Relaxed structures: P63mc GaN(0001)A on Fddd SrN6(001)

4 cells of GaN(0001)A on 1 of SrN6(001), with [2-1-10] along [100]; the film is strained by +4.9% and −4.1% in the plane and −0.2% along its normal. The learned potential PET-MAD placed the film on the substrate, for up to three pairs of terminations. DFT then relaxed up to 6 Å on each side of the interface, with the rest of the substrate held and the rest of the film rigid, and the same atoms of each slab alone.

The interface (36 Ga, 78 N and 7 Sr atoms), relaxed in r2SCAN+rVV10:
121
Lattice="6.1049 0 0 -3.0525 5.7837 0 0 0 57.6" pbc="T T F"
N 0.957 1.886 6.997
N 1.51 2.918 6.988
N 2.063 3.95 6.962
Sr -0.007 0.013 8.415
N 2.15 0.743 9.823
N 4.575 2.893 9.833
N 3.69 3.658 9.835
N 0.901 5.036 9.823
N -0.001 5.781 9.842
N -0.646 2.128 9.865
Sr 1.526 2.892 11.308
N 3.69 2.12 12.742
N -0.638 3.663 12.742
N 0 0 12.761
N 0.889 0.771 12.778
N -1.526 2.892 12.759
N 2.164 5.012 12.778
Sr 3.053 0 14.211
N 5.216 0.771 15.645
N -2.164 5.012 15.645
N 0 0 15.662
N 2.415 2.12 15.68
N 1.526 2.892 15.663
N 0.638 3.663 15.68
Sr -1.526 2.892 17.114
N 0.638 2.12 18.548
N 2.415 3.663 18.548
N 3.053 0 18.566
N 3.941 0.771 18.583
N 1.526 2.892 18.565
N -0.889 5.012 18.583
Sr 0 0 20.017
N 3.053 0 21.468
N 2.164 0.771 21.451
N -0.638 2.12 21.486
N -1.526 2.892 21.469
N 3.69 3.663 21.486
N 0.889 5.012 21.451
Sr 1.524 2.883 22.931
N 3.672 2.127 24.311
N 0.964 0.703 24.37
N 4.571 2.873 24.376
N -0.625 3.612 24.429
N 2.216 4.987 24.42
N -2.988 5.739 24.383
Sr 0.11 5.728 25.882
N 5.138 1.644 26.788
N 0.082 1.315 27.127
N 1.15 0.965 27.543
N 0.868 4.79 28.066
Ga 3.973 0.715 29.29
Ga -0.488 3.949 29.293
Ga 2.286 3.962 29.258
Ga 0.973 0.999 29.617
N 3.953 2.865 29.68
N 0.915 2.828 30.095
N -0.624 5.742 30.148
N 2.506 5.767 30.082
Ga 3.965 2.903 31.816
Ga 5.502 0.005 32.005
Ga 0.918 2.894 32.012
Ga -0.599 5.78 32.046
N 0.921 1.026 32.64
N 3.98 1.056 32.589
N -0.631 3.897 32.596
N 2.464 3.909 32.588
Ga 0.92 0.997 34.55
Ga 3.973 0.997 34.55
Ga -0.606 3.888 34.55
Ga 2.446 3.888 34.55
N 0.92 2.866 35.183
N 3.972 2.866 35.183
N -0.606 5.758 35.183
N 2.446 5.758 35.183
Ga 2.446 0 37.136
Ga 5.499 0 37.136
Ga 0.92 2.892 37.136
Ga 3.972 2.892 37.136
N 0.92 1.023 37.769
N 3.972 1.023 37.769
N -0.606 3.914 37.769
N 2.446 3.914 37.769
Ga 0.92 0.997 39.722
Ga 3.973 0.997 39.722
Ga -0.606 3.888 39.722
Ga 2.446 3.888 39.722
N 0.92 2.866 40.354
N 3.972 2.866 40.354
N -0.606 5.758 40.354
N 2.446 5.758 40.354
Ga 2.446 0 42.307
Ga 5.499 0 42.307
Ga 0.92 2.892 42.307
Ga 3.972 2.892 42.307
N 0.92 1.023 42.94
N 3.972 1.023 42.94
N -0.606 3.914 42.94
N 2.446 3.914 42.94
Ga 0.92 0.997 44.893
Ga 3.973 0.997 44.893
Ga -0.606 3.888 44.893
Ga 2.446 3.888 44.893
N 0.92 2.866 45.525
N 3.972 2.866 45.525
N -0.606 5.758 45.525
N 2.446 5.758 45.525
Ga 2.448 0.001 47.473
Ga 0.946 2.908 47.471
Ga 3.95 2.908 47.471
Ga 2.448 5.76 47.48
N 0.934 1.018 48.101
N 3.961 1.017 48.101
N -0.605 3.932 48.102
N 2.448 3.92 48.078
Ga 0.739 1.122 50.042
Ga 4.159 1.121 50.042
Ga -0.606 3.571 50.011
Ga 2.448 3.892 50.098
N 0.963 2.864 50.639
N 3.93 2.862 50.636
N 2.449 5.739 50.612

The strained slab of P63mc GaN(0001)A alone (36 Ga and 36 N atoms), relaxed in r2SCAN+rVV10:
72
Lattice="6.1049 0 0 -3.0525 5.7837 0 0 0 35.84" pbc="T T F"
N 0.921 4.772 6.647
Ga 3.973 0.665 7.735
Ga -0.474 3.956 7.765
Ga 2.315 3.956 7.766
N 3.973 2.867 8.191
Ga 0.92 1.022 8.378
N 0.92 2.845 8.638
N -0.643 5.761 8.646
N 2.483 5.761 8.646
Ga 3.973 2.903 10.315
Ga 0.92 2.915 10.565
Ga -0.589 5.779 10.568
Ga 2.43 5.779 10.568
N 3.973 1.063 11.123
N -0.634 3.905 11.125
N 2.474 3.905 11.125
N 0.92 1.027 11.165
Ga 0.92 1.003 13.086
Ga 3.972 1.003 13.086
Ga -0.606 3.895 13.086
Ga 2.446 3.895 13.086
N 0.92 2.873 13.718
N 3.972 2.873 13.718
N -0.607 5.765 13.718
N 2.446 5.765 13.718
Ga 2.446 0.007 15.671
Ga 5.499 0.007 15.671
Ga 0.92 2.899 15.671
Ga 3.972 2.899 15.671
N 0.92 1.029 16.304
N 3.972 1.029 16.304
N -0.607 3.921 16.304
N 2.446 3.921 16.304
Ga 0.92 1.003 18.257
Ga 3.972 1.003 18.257
Ga -0.606 3.895 18.257
Ga 2.446 3.895 18.257
N 0.92 2.873 18.889
N 3.972 2.873 18.889
N -0.607 5.765 18.889
N 2.446 5.765 18.889
Ga 2.446 0.007 20.843
Ga 5.499 0.007 20.843
Ga 0.92 2.899 20.843
Ga 3.972 2.899 20.843
N 0.92 1.029 21.476
N 3.972 1.029 21.476
N -0.607 3.921 21.476
N 2.446 3.921 21.476
Ga 0.92 1.003 23.429
Ga 3.972 1.003 23.429
Ga -0.606 3.895 23.429
Ga 2.446 3.895 23.429
N 0.92 2.873 24.061
N 3.972 2.873 24.061
N -0.607 5.765 24.061
N 2.446 5.765 24.061
Ga 2.447 0.007 26.009
Ga 0.946 2.915 26.006
Ga 3.95 2.914 26.007
Ga 2.448 5.766 26.015
N 0.933 1.024 26.636
N 3.961 1.024 26.637
N -0.605 3.938 26.637
N 2.448 3.926 26.613
Ga -0.606 3.578 28.547
Ga 0.739 1.129 28.578
Ga 4.158 1.128 28.578
Ga 2.448 3.898 28.633
N 2.449 5.745 29.148
N 0.963 2.87 29.175
N 3.93 2.869 29.171

The interface (36 Ga, 78 N and 7 Sr atoms), relaxed in r2SCAN+rVV10:
121
Lattice="6.1049 0 0 -3.0525 5.7837 0 0 0 57.6" pbc="T T F"
N 4.201 0.139 6.813
N -1.166 5.602 6.806
N -0.009 5.762 6.812
Sr 6.099 0.007 8.422
N -1.528 2.9 9.735
N 3.651 3.614 9.748
N 2.157 0.76 9.846
N -0.603 2.186 9.753
N 3.05 0.005 9.864
N 0.892 5.034 9.857
Sr 1.524 2.894 11.301
N 0 0 12.743
N 3.69 2.12 12.725
N -1.526 2.892 12.742
N -0.638 3.663 12.725
N 0.889 0.771 12.76
N 2.164 5.012 12.76
Sr 3.053 0 14.194
N 0 0 15.645
N 5.216 0.771 15.628
N 1.526 2.892 15.646
N -2.164 5.012 15.628
N 2.415 2.12 15.663
N 0.638 3.663 15.663
Sr -1.526 2.892 17.097
N 3.053 0 18.549
N 0.638 2.12 18.531
N 1.526 2.892 18.548
N 2.415 3.663 18.531
N 3.941 0.771 18.566
N -0.889 5.012 18.566
Sr 0 0 20
N 2.164 0.771 21.434
N 0.889 5.012 21.434
N 3.053 0 21.451
N -0.638 2.12 21.469
N -1.526 2.892 21.452
N 3.69 3.663 21.469
Sr 1.506 2.92 22.924
N -0.709 3.764 24.167
N -1.572 2.984 24.282
N 3.662 2.204 24.38
N 5.982 0.072 24.49
N 0.738 0.869 24.475
N 2.069 5.061 24.519
Sr 2.908 0.107 25.855
N -1.215 3.62 26.951
N -0.364 2.91 27.293
N 0.5 2.191 27.693
N 3.484 0.284 28.215
Ga 3.484 1.974 29.411
Ga -0.97 5.221 29.444
Ga 1.817 5.232 29.43
Ga 0.458 2.257 29.746
N 3.471 4.136 29.834
N 0.426 4.093 30.232
N 1.932 1.232 30.272
N 5.055 1.249 30.255
Ga 3.468 4.169 31.963
Ga 1.953 1.268 32.176
Ga 5 1.274 32.163
Ga 0.42 4.161 32.153
N 3.476 2.325 32.738
N -1.128 5.168 32.738
N 1.965 5.174 32.736
N 0.424 2.294 32.786
Ga 0.421 2.265 34.695
Ga 3.473 2.265 34.695
Ga -1.105 5.157 34.695
Ga 1.947 5.157 34.695
N 1.947 1.243 35.327
N 4.999 1.243 35.327
N 0.421 4.135 35.327
N 3.473 4.135 35.327
Ga 1.947 1.269 37.28
Ga 5 1.269 37.28
Ga 0.421 4.161 37.28
Ga 3.473 4.161 37.28
N 0.421 2.291 37.914
N 3.473 2.291 37.914
N -1.105 5.183 37.914
N 1.947 5.183 37.914
Ga 0.421 2.265 39.867
Ga 3.473 2.265 39.867
Ga -1.105 5.157 39.867
Ga 1.947 5.157 39.867
N 1.947 1.243 40.499
N 4.999 1.243 40.499
N 0.421 4.135 40.499
N 3.473 4.135 40.499
Ga 1.947 1.269 42.452
Ga 5 1.269 42.452
Ga 0.421 4.161 42.452
Ga 3.473 4.161 42.452
N 0.421 2.291 43.085
N 3.473 2.291 43.085
N -1.105 5.183 43.085
N 1.947 5.183 43.085
Ga 0.421 2.265 45.038
Ga 3.473 2.265 45.038
Ga -1.105 5.157 45.038
Ga 1.947 5.157 45.038
N 1.947 1.243 45.67
N 4.999 1.243 45.67
N 0.421 4.135 45.67
N 3.473 4.135 45.67
Ga 1.949 1.245 47.625
Ga 5.001 1.269 47.618
Ga 0.398 4.176 47.616
Ga 3.499 4.177 47.616
N 0.41 2.286 48.246
N 3.487 2.287 48.245
N -1.104 5.189 48.223
N 1.948 5.2 48.247
Ga 0.607 2.39 50.187
Ga 3.293 2.391 50.187
Ga 1.947 4.84 50.156
Ga -1.104 5.161 50.243
N 1.95 1.224 50.757
N 0.378 4.131 50.781
N 3.516 4.133 50.784

The interface (36 Ga, 78 N and 7 Sr atoms), relaxed in r2SCAN+rVV10:
121
Lattice="6.1049 0 0 -3.0525 5.7837 0 0 0 60.48" pbc="T T F"
N 2.063 3.95 7.444
N 0.957 1.886 7.479
N 1.51 2.918 7.47
Sr -0.007 0.013 8.897
N 2.15 0.743 10.306
N -0.646 2.128 10.347
N 4.575 2.893 10.315
N 3.69 3.658 10.317
N 0.901 5.036 10.305
N -0.001 5.781 10.324
Sr 1.526 2.892 11.79
N 0 0 13.242
N 3.69 2.12 13.224
N -1.526 2.892 13.241
N -0.638 3.663 13.224
N 0.889 0.771 13.259
N 2.164 5.012 13.259
Sr 3.053 0 14.693
N 0 0 16.144
N 5.216 0.771 16.127
N 1.526 2.892 16.145
N -2.164 5.012 16.127
N 2.415 2.12 16.162
N 0.638 3.663 16.162
Sr -1.526 2.892 17.596
N 3.053 0 19.048
N 0.638 2.12 19.03
N 1.526 2.892 19.047
N 2.415 3.663 19.03
N 3.941 0.771 19.065
N -0.889 5.012 19.065
Sr 0 0 20.499
N 3.053 0 21.95
N 2.164 0.771 21.933
N 0.889 5.012 21.933
N -0.638 2.12 21.968
N -1.526 2.892 21.951
N 3.69 3.663 21.968
Sr 1.547 2.91 23.413
N -0.622 3.729 24.847
N 0.058 0.038 24.87
N 0.958 0.787 24.906
N 3.731 2.173 24.906
N -1.497 2.951 24.892
N 2.208 5.074 24.851
Sr 3.146 0.037 26.334
N 1.508 2.813 27.632
N 0.993 3.857 27.604
N 2.037 1.774 27.769
Ga 2.2 1.358 30.052
Ga 0.646 4.307 30.113
Ga 3.781 4.31 30.18
N 0.665 0.354 30.4
N 3.746 0.356 30.355
N -0.839 3.257 30.384
N 2.21 3.257 30.438
Ga 0.658 0.403 32.339
Ga 3.772 0.404 32.308
Ga -0.835 3.234 32.337
Ga 2.21 3.263 32.459
N 2.217 1.394 32.986
N 5.263 1.405 33.012
N 0.681 4.301 32.989
N 3.745 4.293 32.992
Ga 2.214 1.375 34.949
Ga 5.266 1.375 34.949
Ga 0.688 4.266 34.949
Ga 3.74 4.266 34.949
N 0.687 0.353 35.581
N 3.74 0.353 35.581
N -0.839 3.244 35.581
N 2.213 3.244 35.581
Ga 0.687 0.379 37.534
Ga 3.74 0.379 37.534
Ga -0.839 3.27 37.534
Ga 2.213 3.27 37.534
N 2.213 1.401 38.167
N 5.266 1.401 38.167
N 0.687 4.293 38.167
N 3.74 4.293 38.167
Ga 2.214 1.375 40.12
Ga 5.266 1.375 40.12
Ga 0.688 4.266 40.12
Ga 3.74 4.266 40.12
N 0.687 0.353 40.752
N 3.74 0.353 40.752
N -0.839 3.244 40.752
N 2.213 3.244 40.752
Ga 0.687 0.379 42.705
Ga 3.74 0.379 42.705
Ga -0.839 3.27 42.705
Ga 2.213 3.27 42.705
N 2.213 1.401 43.338
N 5.266 1.401 43.338
N 0.687 4.293 43.338
N 3.74 4.293 43.338
Ga 2.214 1.375 45.291
Ga 5.266 1.375 45.291
Ga 0.688 4.266 45.291
Ga 3.74 4.266 45.291
N 0.687 0.353 45.923
N 3.74 0.353 45.923
N -0.839 3.244 45.923
N 2.213 3.244 45.923
Ga 0.688 0.377 47.907
Ga 3.741 0.383 47.881
Ga -0.842 3.273 47.904
Ga 2.219 3.274 47.905
N 2.222 1.402 48.474
N 5.259 1.402 48.474
N 0.688 4.309 48.467
N 3.741 4.299 48.468
Ga 2.189 1.392 50.484
Ga 5.291 1.393 50.484
Ga 0.687 4.231 50.464
Ga 3.739 4.274 50.527
N 0.686 0.345 50.92
N -0.844 3.238 50.918
N 2.216 3.237 50.918
N 3.74 0.347 51.065
Ga 3.754 0.278 52.996

The strained slab of P63mc GaN(0001)A alone (36 Ga and 36 N atoms), relaxed in r2SCAN+rVV10:
72
Lattice="6.1049 0 0 -3.0525 5.7837 0 0 0 36" pbc="T T F"
Ga 2.236 1.356 6.562
Ga 0.662 4.325 6.582
Ga 3.809 4.325 6.582
N 0.689 0.367 6.838
N 3.782 0.367 6.838
N -0.817 3.275 6.835
N 2.236 3.268 6.829
Ga 0.674 0.413 8.777
Ga 3.798 0.413 8.777
Ga -0.816 3.248 8.779
Ga 2.236 3.281 8.898
N 2.236 1.413 9.428
N 0.706 4.308 9.435
N 3.766 4.308 9.435
N 5.288 1.422 9.463
Ga 2.236 1.39 11.396
Ga 5.289 1.39 11.396
Ga 0.71 4.282 11.396
Ga 3.762 4.282 11.396
N 0.71 0.368 12.028
N 3.762 0.368 12.028
N -0.817 3.26 12.028
N 2.236 3.26 12.028
Ga 0.71 0.394 13.981
Ga 3.762 0.394 13.981
Ga -0.817 3.286 13.981
Ga 2.236 3.286 13.981
N 2.236 1.417 14.614
N 5.288 1.417 14.614
N 0.71 4.308 14.614
N 3.762 4.308 14.614
Ga 2.236 1.39 16.567
Ga 5.289 1.39 16.567
Ga 0.71 4.282 16.567
Ga 3.762 4.282 16.567
N 0.71 0.368 17.199
N 3.762 0.368 17.199
N -0.817 3.26 17.199
N 2.236 3.26 17.199
Ga 0.71 0.394 19.152
Ga 3.762 0.394 19.152
Ga -0.817 3.286 19.152
Ga 2.236 3.286 19.152
N 2.236 1.417 19.785
N 5.288 1.417 19.785
N 0.71 4.308 19.785
N 3.762 4.308 19.785
Ga 2.236 1.39 21.738
Ga 5.289 1.39 21.738
Ga 0.71 4.282 21.738
Ga 3.762 4.282 21.738
N 0.71 0.368 22.37
N 3.762 0.368 22.37
N -0.817 3.26 22.37
N 2.236 3.26 22.37
Ga 3.763 0.399 24.328
Ga 0.711 0.393 24.354
Ga -0.82 3.289 24.351
Ga 2.242 3.289 24.351
N 2.245 1.418 24.92
N 5.281 1.418 24.921
N 0.71 4.325 24.914
N 3.763 4.315 24.915
Ga 2.212 1.407 26.931
Ga 5.313 1.408 26.931
Ga 0.71 4.247 26.911
Ga 3.761 4.289 26.974
N 0.709 0.361 27.367
N -0.822 3.254 27.365
N 2.238 3.252 27.365
N 3.762 0.363 27.511
Ga 3.776 0.294 29.443
